Relaxed structures from a DFT study of an O vacancy near the interface of amorphous Al2O3 on amorphous In3GaZn2O8

They can include metastable forms and reference structures, such as a clean host or a free molecule. Learned potentials proposed many of the starting structures, and made any amorphous part.

A reaction's end (Al52Ga10H2In30O157Zn20, charge +2), relaxed in r2SCAN:
271
Lattice="11 0 0 0 11 0 0 0 26.1985" pbc="T T T"
O 7.598 9.512 0.201
O 0.384 10.077 0.209
In 8.237 3.532 0.372
In 2.689 3.751 0.632
O 5.646 7.276 0.735
Zn 3.575 0.327 0.761
Zn 6.912 0.183 0.857
H 8.844 6.191 0.906
O 6.01 3.142 1.036
In 9.469 9.263 1.02
Ga 5.809 5.386 1.086
In 3.545 7.522 1.119
O 1.35 7.742 1.172
O 3.93 5.27 1.396
O 9.223 5.45 1.403
In 0.339 5.943 1.427
Zn 0.153 2.417 1.583
O 9.293 2.6 1.803
O 3.282 9.692 1.753
O 3.316 2.03 1.887
Zn 1.365 9.727 1.976
O 1.126 4.027 2.241
H 9.612 7.959 2.336
O 5.839 0.071 2.461
O 8.868 10.659 2.538
O 0.879 0.829 2.566
In 5.422 2.107 2.715
O 6.543 5.582 2.821
O 3.959 7.308 3.183
Zn 4.203 5.157 3.415
Zn 8.408 5.471 3.369
Ga 10.365 0.107 3.502
Ga 2.386 1.585 3.481
O 0.505 6.534 3.542
In 4.259 9.492 3.62
Zn 8.933 2.601 3.666
O 0.269 9.462 3.655
O 7.193 1.936 3.96
O 4.781 3.465 4.074
Ga 10.22 7.824 4.058
In 7.239 10.709 4.228
O 3.462 0.351 4.325
O 9.615 4.306 4.347
In 0.763 4.473 4.302
Zn 2.348 7.114 4.305
O 6.103 8.949 4.319
O 8.543 7.152 4.513
In 6.36 6.909 4.617
O 10.096 1.39 4.732
O 2.751 5.282 4.744
O 1.748 2.62 4.86
O 2.854 8.737 5.241
Zn 1.129 9.531 5.482
In 6.218 2.932 5.59
O 7.017 5.007 5.702
O 8.756 10.096 5.651
O 10.783 8.06 5.861
O 6.227 0.501 5.986
Zn 4.238 0.611 6.085
O 5.043 6.828 6.243
Zn 1.021 1.692 6.44
In 9.282 4.391 6.444
O 0.649 4.879 6.412
In 2.834 4.087 6.452
In 9.241 0.915 6.621
O 4.37 2.525 6.567
O 7.935 2.739 6.807
In 8.894 8.31 6.875
O 0.709 10.774 6.889
Zn 0.432 6.628 7.085
In 3.874 8.257 7.113
O 10.421 2.574 7.245
Zn 5.864 5.412 7.275
O 9.409 6.21 7.552
O 4.229 10.308 7.597
O 2.031 2.639 7.83
O 1.771 7.87 7.844
O 7.102 8.621 7.864
In 6.426 10.703 7.946
O 4.079 4.743 8.1
Ga 0.841 9.536 8.263
O 8.371 0.482 8.466
In 3.97 2.494 8.681
O 10.125 8.97 8.708
O 5.889 1.627 8.914
In 7.666 2.726 8.918
O 6.766 4.787 8.905
In 0.315 3.002 9.134
Zn 8.579 5.556 9.246
O 4.354 8.002 9.203
O 9.356 3.796 9.732
Zn 2.224 7.533 9.809
In 6.523 8.096 9.824
O 1.79 9.639 9.838
In 3.963 10.072 9.853
O 3.32 1.038 10.045
O 10.888 1.121 9.991
In 4.732 5.219 10.051
O 6.113 10.136 10.107
Ga 10.107 8.012 10.328
In 9.153 0.102 10.356
O 1.774 3.76 10.391
O 8.456 7.16 10.359
Zn 1.525 0.432 10.64
O 0.484 6.876 10.59
O 4.582 3.253 10.685
Zn 5.821 1.585 10.918
O 7.862 1.688 10.939
O 3.145 6.342 11.048
O 5.965 6.494 11.125
O 9.815 9.479 11.504
Ga 2.956 2.79 11.56
In 1.374 5.325 11.85
In 9.067 3.021 11.965
O 3.726 9.53 11.986
Zn 7.789 6.461 12.149
O 2.017 1.345 12.266
In 4.462 7.47 12.298
O 10.773 3.992 12.422
O 7.853 4.609 12.621
O 5.254 1.209 12.699
O 6.223 8.545 12.702
O 2.883 4.121 12.831
Zn 5.486 10.323 12.835
O 9.963 1.343 13.199
Ga 9.905 8.96 13.304
O 8.684 7.572 13.492
Ga 0.776 1.442 13.571
In 2.438 9.466 13.621
O 0.609 8.379 13.701
O 0.871 5.67 14.003
O 3.368 7.532 13.997
Ga 5.874 2.05 14.187
Al 10.915 4.236 14.151
O 5.644 3.891 14.274
Al 7.47 4.25 14.306
O 7.703 2.431 14.371
Zn 3.813 4.493 14.372
O 1.298 10.963 14.535
In 7.118 8.508 14.596
O 0.877 2.876 14.708
O 6.35 10.469 14.666
O 9.396 9.933 14.814
Al 0.733 7.101 14.934
O 9.4 4.507 15.029
In 9.118 1.08 15.179
O 7.247 5.732 15.369
O 3.057 9.409 15.692
O 10.191 7.27 15.844
Al 3.62 7.655 15.842
O 5.245 1.589 15.918
O 4.026 5.788 15.897
O 5.598 7.706 15.948
Al 8.947 5.993 15.955
O 2.986 3.542 16.25
O 1.899 6.907 16.21
Al 1.809 10.547 16.231
Al 6.133 0.079 16.284
Al 9.754 8.973 16.308
Al 5.737 5.882 16.407
Al 1.201 2.655 16.47
O 8.068 8.476 16.624
O 10.357 2.075 16.666
Al 2.352 5.211 16.675
O 7.817 0.42 16.773
O 2.044 1.161 16.849
Al 4.528 2.897 16.928
O 0.284 9.738 16.907
O 0.622 4.33 17.013
O 5.715 4.21 17.228
Al 9.758 3.604 17.379
O 5.493 9.872 17.4
O 8.875 5.192 17.535
Al 6.524 8.298 17.493
O 8.02 2.916 17.816
O 3.841 7.777 17.852
O 6.599 6.437 17.979
Al 7.248 4.49 18.116
O 2.588 10.287 18.201
Al 7.911 1.258 18.322
Al 4.075 9.429 18.334
O 4.196 2.063 18.431
O 2.529 5.319 18.428
Al 0.828 9.636 18.636
Al 2.537 1.161 18.674
O 1.415 2.594 18.783
Al 2.694 6.98 18.926
Al 1.093 4.39 19.067
O 1.317 8.023 19.141
O 6.463 0.652 19.163
O 10.182 3.516 19.178
O 6.816 8.587 19.25
O 10.137 9.112 19.238
O 9.317 0.911 19.35
O 0.78 0.224 19.526
Al 10.876 1.877 19.518
O 0.031 5.769 19.472
Al 7.209 6.856 19.693
Al 5.066 1.606 19.941
O 7.484 4.784 19.878
Al 10.658 7.467 19.897
Al 9.418 5.061 19.972
O 8.917 6.843 20.054
O 4.524 9.415 20.136
Al 9.471 10.375 20.232
Al 6.373 10.056 20.267
O 3.341 0.936 20.388
O 3.426 6.811 20.522
O 1.849 4.322 20.88
O 5.938 6.452 20.898
O 5.914 2.9 20.956
O 7.965 10.249 21.059
O 0.45 1.911 21.257
Al 6.142 4.704 21.326
Al 4.806 7.816 21.272
Al 0.967 0.198 21.391
O 5.572 0.434 21.393
Al 3.795 10.548 21.451
Al 2.942 5.518 21.614
O 0.169 7.466 21.604
O 2.1 9.843 21.554
O 9.79 4.643 21.66
O 10.427 10.423 21.695
O 6.132 8.837 21.977
Al 1.383 3.106 22.063
O 4.369 4.618 22.21
Al 6.495 1.765 22.255
Al 1.711 8.149 22.381
Al 0.102 5.779 22.5
O 3.62 8.207 22.606
Al 7.57 9.539 22.614
O 8.167 2.248 22.791
O 1.88 6.292 22.793
O 7.168 4.84 22.879
O 2.773 2.425 22.999
Al 8.807 4.057 23.021
O 0.618 4.029 23.307
O 3.962 10.905 23.271
O 0.99 0.412 23.438
O 9.018 8.933 23.413
Al 10.498 10.015 23.384
Al 4.157 3.422 23.5
O 7.041 10.995 23.618
O 5.596 2.373 23.689
O 9.885 5.991 23.764
Al 2.636 0.861 23.852
O 0.745 8.793 23.871
Al 8.36 1.191 24.241
O 4.996 6.35 24.248
Al 4.114 7.816 24.228
Al 6.602 5.799 24.277
Al 5.375 10.71 24.31
Al 9.28 7.456 24.378
O 9.814 0.255 24.583
O 9.323 3.605 24.717
O 7.569 7.216 24.79
O 5.333 9.039 24.818
Al 0.084 3.839 24.938
Al 0.522 0.605 25.327
O 4.058 3.366 25.286
O 2.8 8.008 25.369
O 2.343 0.654 25.538
Al 5.642 2.414 25.581
Al 1.014 8.39 25.627
O 7.471 1.716 25.68
O 5.167 0.659 25.808
O 0.397 2.309 25.836
O 6.826 4.874 25.767
O 10.229 7.767 25.844
Al 6.552 8.248 25.819
O 1.067 4.914 25.944

A reaction's end (Al52Ga10H2In30O157Zn20, charge +2), relaxed in r2SCAN:
271
Lattice="11 0 0 0 11 0 0 0 26.1985" pbc="T T T"
O 7.593 9.461 0.244
O 0.398 10.074 0.212
In 8.334 3.631 0.413
In 2.603 3.698 0.549
Zn 3.615 0.314 0.734
O 5.612 7.163 0.682
Zn 6.941 0.2 0.791
Ga 5.764 5.258 1.041
In 9.486 9.228 0.995
O 5.994 3.18 1.108
In 3.536 7.468 1.118
O 1.368 7.713 1.171
In 0.168 5.976 1.336
O 3.856 5.22 1.37
O 9.196 5.328 1.407
Zn 0.118 2.428 1.597
O 3.327 9.666 1.736
O 9.248 2.388 1.779
O 3.314 2.009 1.851
Zn 1.408 9.735 1.958
O 1.118 4.012 2.218
H 9.785 7.934 2.29
O 5.89 0 2.454
O 0.898 0.834 2.559
O 8.888 10.537 2.6
In 5.434 2.019 2.688
O 6.473 5.491 2.777
Zn 8.373 5.481 3.17
O 4.032 7.301 3.208
Zn 3.948 4.818 3.265
Ga 10.386 0.13 3.472
Ga 2.417 1.597 3.467
O 0.57 6.525 3.533
Zn 8.913 2.65 3.633
In 4.345 9.505 3.584
O 0.338 9.496 3.661
O 7.183 1.932 3.969
Ga 10.36 7.855 3.998
H 7.961 7.97 3.95
O 4.635 3.269 4.062
O 6.226 8.796 4.197
In 7.257 10.686 4.218
O 3.49 0.337 4.298
In 0.725 4.47 4.25
Zn 2.408 7.096 4.309
O 8.549 7.265 4.292
O 9.552 4.37 4.359
In 5.866 6.704 4.462
O 10.061 1.4 4.712
O 2.752 5.244 4.721
O 1.725 2.612 4.851
O 2.879 8.742 5.224
Zn 1.161 9.535 5.489
In 6.181 2.955 5.555
O 6.738 5.035 5.6
O 8.739 10.082 5.674
O 10.745 8.06 5.839
O 6.212 0.442 5.963
Zn 4.226 0.622 6.07
O 4.903 6.857 6.305
Zn 1.019 1.668 6.428
In 2.817 4.066 6.447
O 0.642 4.889 6.386
In 9.407 4.342 6.473
In 9.189 0.939 6.582
O 4.369 2.52 6.585
O 7.921 2.809 6.773
In 8.892 8.357 6.941
O 0.714 10.764 6.889
Zn 0.425 6.648 7.058
O 10.423 2.542 7.245
In 3.816 8.32 7.159
Zn 5.801 5.44 7.275
O 9.38 6.22 7.502
O 4.195 10.36 7.625
O 2.013 2.628 7.823
O 1.73 7.895 7.852
O 7.089 8.64 7.913
In 6.4 10.713 7.954
O 4.033 4.73 8.123
Ga 0.825 9.565 8.288
O 8.35 0.509 8.438
In 3.954 2.506 8.692
O 10.107 8.998 8.734
O 5.88 1.642 8.908
In 7.647 2.753 8.895
O 6.739 4.81 8.886
In 0.313 2.984 9.148
Zn 8.552 5.577 9.213
O 4.321 8.059 9.248
O 9.353 3.816 9.676
Zn 2.222 7.554 9.83
In 6.503 8.127 9.872
O 1.777 9.653 9.859
In 3.951 10.114 9.894
O 10.872 1.105 9.984
O 3.288 1.073 10.074
In 4.729 5.214 10.062
O 6.109 10.177 10.13
In 9.129 0.092 10.325
Ga 10.101 8.012 10.349
O 1.783 3.737 10.392
O 8.45 7.163 10.351
O 0.482 6.877 10.586
Zn 1.495 0.429 10.678
O 4.598 3.252 10.697
Zn 5.84 1.597 10.921
O 7.869 1.7 10.917
O 3.143 6.341 11.053
O 5.957 6.497 11.131
O 9.801 9.489 11.504
Ga 2.969 2.761 11.565
In 1.383 5.31 11.839
In 9.06 3.006 11.98
O 3.72 9.543 12.006
Zn 7.794 6.454 12.142
O 2.012 1.328 12.292
In 4.453 7.476 12.306
O 10.771 3.983 12.403
O 7.842 4.603 12.601
O 5.253 1.218 12.698
O 6.222 8.555 12.686
O 2.887 4.103 12.829
Zn 5.484 10.332 12.846
O 9.962 1.344 13.209
Ga 9.902 8.97 13.306
O 8.681 7.579 13.479
Ga 0.771 1.439 13.594
In 2.433 9.48 13.64
O 0.608 8.386 13.691
O 0.869 5.675 13.977
O 3.362 7.54 14.003
Al 10.915 4.239 14.132
Ga 5.872 2.061 14.187
O 5.646 3.9 14.27
Al 7.471 4.258 14.295
O 7.705 2.435 14.355
Zn 3.808 4.489 14.375
In 7.115 8.503 14.591
O 1.286 10.965 14.563
O 0.882 2.889 14.706
O 6.352 10.466 14.668
O 9.4 9.937 14.817
Al 0.738 7.101 14.919
O 9.395 4.52 14.989
In 9.112 1.082 15.186
O 7.249 5.743 15.354
O 3.056 9.413 15.702
O 10.193 7.271 15.829
O 5.248 1.591 15.915
O 4.029 5.791 15.897
Al 8.952 5.992 15.939
Al 3.619 7.658 15.851
O 5.598 7.711 15.946
O 2.992 3.544 16.248
O 1.897 6.903 16.201
Al 6.133 0.079 16.286
Al 9.76 8.972 16.309
Al 1.811 10.548 16.257
Al 5.742 5.886 16.403
Al 1.207 2.659 16.466
O 8.071 8.478 16.619
O 10.362 2.078 16.656
Al 2.357 5.214 16.679
O 7.817 0.422 16.774
O 2.048 1.169 16.86
Al 4.534 2.899 16.931
O 0.283 9.736 16.925
O 0.63 4.327 17.017
O 5.725 4.211 17.218
Al 9.767 3.596 17.392
O 5.492 9.872 17.4
O 8.881 5.182 17.513
Al 6.53 8.302 17.493
O 8.027 2.909 17.818
O 3.84 7.781 17.854
O 6.608 6.441 17.971
Al 7.257 4.486 18.107
O 2.589 10.29 18.208
Al 7.916 1.252 18.331
Al 4.08 9.431 18.346
O 4.208 2.065 18.434
O 2.539 5.324 18.43
Al 2.549 1.167 18.688
Al 0.83 9.638 18.657
O 1.423 2.594 18.802
Al 2.703 6.982 18.94
Al 1.107 4.392 19.074
O 6.472 0.64 19.165
O 10.189 3.514 19.181
O 1.326 8.025 19.156
O 6.829 8.59 19.249
O 10.144 9.113 19.258
O 9.323 0.909 19.357
Al 10.883 1.875 19.533
O 0.04 5.771 19.463
O 0.779 0.221 19.552
Al 7.218 6.857 19.688
Al 5.08 1.599 19.946
O 7.496 4.785 19.864
Al 10.665 7.466 19.906
Al 9.428 5.063 19.968
O 8.926 6.841 20.047
O 4.537 9.411 20.143
Al 6.386 10.05 20.282
Al 9.48 10.377 20.252
O 3.363 0.929 20.388
O 3.436 6.816 20.534
O 5.93 2.893 20.945
O 1.864 4.33 20.878
O 5.944 6.451 20.883
O 7.976 10.247 21.078
O 0.447 1.915 21.27
Al 6.153 4.698 21.306
Al 4.823 7.815 21.285
Al 0.957 0.202 21.429
O 5.589 0.43 21.399
Al 3.809 10.541 21.466
O 9.82 4.647 21.647
Al 2.956 5.522 21.625
O 0.167 7.465 21.616
O 2.103 9.858 21.563
O 10.419 10.417 21.729
O 6.152 8.836 21.991
Al 1.403 3.106 22.054
O 4.381 4.609 22.2
Al 6.52 1.762 22.257
Al 1.718 8.162 22.385
Al 0.118 5.778 22.502
O 3.628 8.249 22.599
Al 7.577 9.56 22.646
O 8.188 2.271 22.761
O 7.19 4.853 22.833
O 1.892 6.307 22.794
O 2.788 2.412 22.984
Al 8.824 4.077 23.003
O 0.652 4.039 23.295
O 3.996 10.909 23.291
O 1.002 0.426 23.444
Al 10.48 10.001 23.418
Al 4.17 3.408 23.484
O 9.003 8.909 23.47
O 7.076 0.041 23.633
O 5.62 2.389 23.68
Al 2.655 0.855 23.849
O 9.873 5.939 23.766
O 0.762 8.807 23.873
Al 6.576 5.764 24.239
O 5.009 6.404 24.164
Al 4.143 7.874 24.22
Al 8.415 1.297 24.263
Al 5.415 10.761 24.341
Al 9.269 7.401 24.413
O 9.829 0.279 24.604
O 9.345 3.52 24.683
O 7.572 7.123 24.841
O 5.377 9.071 24.844
Al 0.091 3.841 24.912
Al 0.546 0.612 25.331
O 4.054 3.388 25.267
O 2.828 8.028 25.366
O 2.365 0.629 25.533
Al 5.727 2.561 25.577
O 6.668 4.641 25.61
Al 1.047 8.386 25.622
O 7.505 1.787 25.708
O 5.22 0.736 25.828
O 0.477 2.334 25.841
O 10.28 7.746 25.828
Al 6.556 8.19 25.838
O 1.035 4.941 25.914

A reaction's end (Al52Ga10H2In30O157Zn20, charge +2), relaxed in r2SCAN:
271
Lattice="11 0 0 0 11 0 0 0 26.1985" pbc="T T T"
O 7.463 9.623 0.07
O 0.514 10.188 0.157
In 8.339 3.595 0.364
In 2.649 3.725 0.606
In 9.437 9.757 0.571
O 5.621 7.19 0.663
Zn 6.74 0.234 0.828
Zn 3.548 0.352 0.759
O 5.988 3.165 1.108
Ga 5.791 5.29 1.063
In 3.518 7.457 1.078
O 1.304 7.727 1.141
O 9.257 5.282 1.324
O 3.902 5.232 1.396
In 0.23 5.92 1.38
H 8.434 7.413 1.436
Zn 0.089 2.426 1.575
O 9.21 2.316 1.729
O 3.276 9.686 1.711
O 3.305 2.022 1.923
H 8.107 7.897 1.905
Zn 1.357 9.66 1.973
O 1.091 3.989 2.219
O 5.803 0.063 2.501
O 0.854 0.778 2.546
O 8.917 10.439 2.475
In 5.395 2.113 2.756
O 6.503 5.536 2.815
Zn 8.478 5.452 3.101
O 3.916 7.307 3.135
Zn 4.222 5.159 3.399
Ga 10.347 0.033 3.452
Ga 2.342 1.538 3.475
O 0.484 6.536 3.524
Zn 8.915 2.575 3.595
In 4.255 9.453 3.585
O 0.243 9.373 3.654
O 7.184 1.893 3.982
O 4.782 3.477 4.13
O 8.598 7.124 4.21
Ga 10.277 7.778 4.219
In 7.212 10.666 4.241
O 3.387 0.281 4.341
O 9.587 4.262 4.295
In 0.732 4.446 4.266
Zn 2.34 7.086 4.276
O 6.112 8.89 4.267
In 6.453 6.857 4.59
O 10.038 1.31 4.677
O 2.73 5.256 4.713
O 1.722 2.591 4.852
O 2.861 8.682 5.25
Zn 1.178 9.542 5.47
In 6.22 2.919 5.605
O 7.069 5.017 5.731
O 8.722 10.053 5.679
O 6.201 0.458 5.99
O 10.776 8.086 5.975
Zn 4.213 0.575 6.076
O 5.098 6.835 6.218
Zn 1.012 1.675 6.443
In 2.851 4.051 6.398
In 9.246 4.418 6.384
O 0.591 4.878 6.371
In 9.202 0.923 6.583
O 4.364 2.484 6.57
O 7.924 2.735 6.81
O 0.746 10.753 6.889
In 8.916 8.388 7.043
Zn 0.439 6.596 7.124
In 3.901 8.224 7.118
O 10.408 2.55 7.217
Zn 5.876 5.423 7.275
O 9.39 6.238 7.552
O 4.207 10.284 7.607
O 2.021 2.661 7.809
O 1.782 7.843 7.869
O 7.089 8.638 7.957
In 6.398 10.71 7.966
O 4.083 4.742 8.072
Ga 0.873 9.519 8.262
O 8.365 0.46 8.443
In 3.957 2.504 8.678
O 10.147 9.012 8.775
O 5.885 1.639 8.904
In 7.668 2.731 8.917
O 6.763 4.787 8.911
In 0.305 3.009 9.107
Zn 8.57 5.568 9.239
O 4.361 8 9.227
O 9.358 3.806 9.718
Zn 2.242 7.519 9.823
In 6.515 8.135 9.927
O 1.785 9.637 9.854
In 3.938 10.076 9.859
O 3.296 1.05 10.041
O 10.876 1.147 10.004
In 4.749 5.215 10.038
O 6.079 10.183 10.147
In 9.162 0.087 10.325
O 1.771 3.74 10.382
O 8.466 7.164 10.375
Ga 10.122 8.009 10.378
Zn 1.503 0.437 10.644
O 0.496 6.868 10.603
O 4.583 3.251 10.676
Zn 5.829 1.569 10.907
O 7.871 1.677 10.919
O 3.155 6.319 11.053
O 5.968 6.474 11.151
Ga 2.96 2.765 11.549
O 9.813 9.49 11.522
In 1.383 5.301 11.845
In 9.08 3.004 11.949
O 3.712 9.523 11.992
Zn 7.806 6.429 12.152
O 2.013 1.327 12.277
In 4.454 7.46 12.307
O 10.775 3.988 12.416
O 7.849 4.579 12.605
O 5.242 1.22 12.69
O 6.222 8.561 12.66
O 2.872 4.087 12.833
Zn 5.469 10.332 12.819
O 9.957 1.353 13.214
Ga 9.894 8.969 13.317
O 8.672 7.574 13.489
Ga 0.772 1.444 13.58
In 2.424 9.472 13.624
O 0.598 8.376 13.7
O 0.875 5.661 14.005
O 3.359 7.535 14
Al 10.906 4.234 14.144
Ga 5.857 2.058 14.181
O 5.636 3.898 14.267
Al 7.468 4.244 14.297
O 7.685 2.426 14.383
Zn 3.801 4.49 14.366
O 1.273 10.958 14.544
In 7.097 8.504 14.578
O 0.856 2.875 14.724
O 6.327 10.459 14.657
O 9.384 9.941 14.819
Al 0.723 7.097 14.928
O 9.383 4.517 14.995
In 9.11 1.09 15.19
O 7.233 5.734 15.351
O 3.037 9.411 15.695
O 10.178 7.269 15.835
Al 3.607 7.658 15.844
O 5.226 1.589 15.91
O 4.013 5.786 15.892
Al 8.934 5.99 15.937
O 5.585 7.704 15.938
O 1.885 6.909 16.209
Al 1.786 10.543 16.238
Al 6.117 0.078 16.273
O 2.967 3.542 16.258
Al 9.737 8.97 16.304
Al 5.727 5.877 16.396
Al 1.182 2.657 16.487
O 8.052 8.476 16.614
O 10.34 2.081 16.691
Al 2.34 5.214 16.67
O 7.798 0.424 16.772
O 2.022 1.159 16.853
Al 4.513 2.896 16.926
O 0.259 9.736 16.922
O 0.601 4.335 17.032
O 5.706 4.207 17.223
Al 9.743 3.607 17.412
O 5.476 9.874 17.389
O 8.858 5.189 17.514
Al 6.509 8.3 17.483
O 8.008 2.913 17.833
O 3.827 7.786 17.84
O 6.588 6.436 17.971
Al 7.24 4.492 18.113
O 2.564 10.286 18.208
Al 7.891 1.252 18.328
Al 4.061 9.437 18.33
O 4.178 2.056 18.426
O 2.515 5.331 18.421
Al 2.52 1.162 18.675
Al 0.807 9.639 18.65
O 1.392 2.596 18.779
Al 2.683 6.991 18.916
Al 1.084 4.402 19.066
O 6.448 0.637 19.167
O 10.159 3.529 19.217
O 1.301 8.025 19.152
O 6.808 8.59 19.238
O 10.13 9.124 19.279
O 9.297 0.919 19.363
O 0.753 0.231 19.539
Al 10.856 1.885 19.521
O 0.018 5.772 19.505
Al 7.199 6.862 19.683
Al 5.046 1.589 19.933
O 7.484 4.781 19.876
Al 10.647 7.474 19.92
Al 9.407 5.078 20.021
O 8.903 6.854 20.06
O 4.51 9.412 20.129
Al 6.362 10.043 20.273
Al 9.458 10.391 20.26
O 3.325 0.925 20.385
O 3.431 6.823 20.501
O 1.863 4.327 20.845
O 5.907 2.88 20.931
O 5.927 6.447 20.874
O 7.95 10.252 21.075
O 0.434 1.934 21.264
Al 6.116 4.695 21.294
Al 4.804 7.815 21.259
Al 0.942 0.223 21.395
O 5.543 0.413 21.393
Al 3.777 10.531 21.465
Al 2.95 5.525 21.581
O 0.149 7.482 21.63
O 2.064 9.873 21.566
O 9.743 4.725 21.746
O 10.397 10.468 21.741
Al 1.401 3.126 22.038
O 6.138 8.821 21.959
Al 6.453 1.74 22.242
O 4.367 4.613 22.167
Al 1.707 8.173 22.375
Al 0.14 5.812 22.555
O 3.617 8.275 22.572
Al 7.558 9.528 22.627
O 8.155 2.172 22.748
O 7.149 4.807 22.832
O 1.923 6.33 22.76
O 2.79 2.437 22.949
Al 8.719 3.921 22.946
O 0.676 4.075 23.273
O 3.946 10.915 23.294
O 9.005 8.919 23.444
Al 10.495 10.01 23.417
O 0.965 0.458 23.488
Al 4.155 3.442 23.482
O 7.016 10.992 23.622
O 5.592 2.396 23.665
Al 2.643 0.913 23.842
O 0.764 8.819 23.867
O 10.187 6.078 24.004
O 5.004 6.387 24.133
Al 6.576 5.757 24.241
Al 4.103 7.837 24.191
Al 8.311 1.178 24.256
Al 5.357 10.732 24.348
Al 9.293 7.452 24.457
O 9.297 3.655 24.62
O 9.764 0.213 24.695
O 7.576 7.141 24.801
O 5.311 9.042 24.809
Al 0.043 4.024 24.882
Al 0.565 0.739 25.315
O 4.058 3.431 25.262
O 2.795 8.009 25.348
O 2.372 0.876 25.54
Al 5.692 2.57 25.575
O 6.675 4.671 25.636
Al 1.02 8.421 25.62
O 7.459 1.793 25.664
O 5.153 0.746 25.807
O 0.318 2.429 25.801
Al 6.534 8.212 25.794
O 1.119 4.97 25.928
O 10.173 8.009 25.887
